Relaxed crystal structures

ZnSnO2 (C2/m), relaxed in r2SCAN:
{"group": "C2/m", "cell": {"a": 16.065, "b": 3.383, "c": 11.895, "beta": 130.9}, "sites": [["Zn", "4i", 0.0848, 0, 0.1935], ["Zn", "4i", 0.1843, 0, 0.5887], ["Sn", "4i", 0.3209, 0, 0.9442], ["Sn", "4i", 0.4839, 0, 0.3318], ["O", "4i", 0.0752, 0, 0.976], ["O", "4i", 0.0879, 0, 0.3661], ["O", "4i", 0.3351, 0, 0.7736], ["O", "4i", 0.392, 0, 0.4347]]}

SnGeSe2 (R3m), relaxed in r2SCAN:
{"group": "R3m", "cell": {"a": 4.063, "c": 21.759}, "sites": [["Ge", "3a", 0, 0, 0], ["Sn", "3a", 0, 0, 0.5004], ["Se", "3a", 0, 0, 0.726], ["Se", "3a", 0, 0, 0.2376]]}

SnGeSe2 (Cm), relaxed in r2SCAN:
{"group": "Cm", "cell": {"a": 7.617, "b": 4.068, "c": 7.058, "beta": 108.08}, "sites": [["Ge", "2a", 0, 0, 0], ["Sn", "2a", 0.4815, 0, 0.4998], ["Se", "2a", 0.6798, 0, 0.2187], ["Se", "2a", 0.1894, 0, 0.7476]]}

SnSiTe2 (Cm), relaxed in r2SCAN:
{"group": "Cm", "cell": {"a": 7.751, "b": 4.267, "c": 7.468, "beta": 108.47}, "sites": [["Si", "2a", 0, 0, 0], ["Sn", "2a", 0.4829, 0, 0.5018], ["Te", "2a", 0.6874, 0, 0.2154], ["Te", "2a", 0.2038, 0, 0.7595]]}

SnGeTe2 (Pmc21), relaxed in r2SCAN:
{"group": "Pmc2_1", "cell": {"a": 4.251, "b": 4.923, "c": 12.124}, "sites": [["Sn", "2a", 0, 0.1476, 0], ["Ge", "2b", 0.5, 0.3631, 0.2457], ["Te", "2a", 0, 0.2679, 0.759], ["Te", "2b", 0.5, 0.2604, 0.4674]]}

SnGeTe2 (Cc), relaxed in r2SCAN:
{"group": "Cc", "cell": {"a": 9.12, "b": 8.707, "c": 7.521, "beta": 124.02}, "sites": [["Ge", "4a", 0, 0.8768, 0], ["Sn", "4a", -0.0233, 0.3723, -0.0033], ["Te", "4a", 0.6919, 0.8672, 0.4831], ["Te", "4a", 0.6863, 0.3827, 0.4595]]}
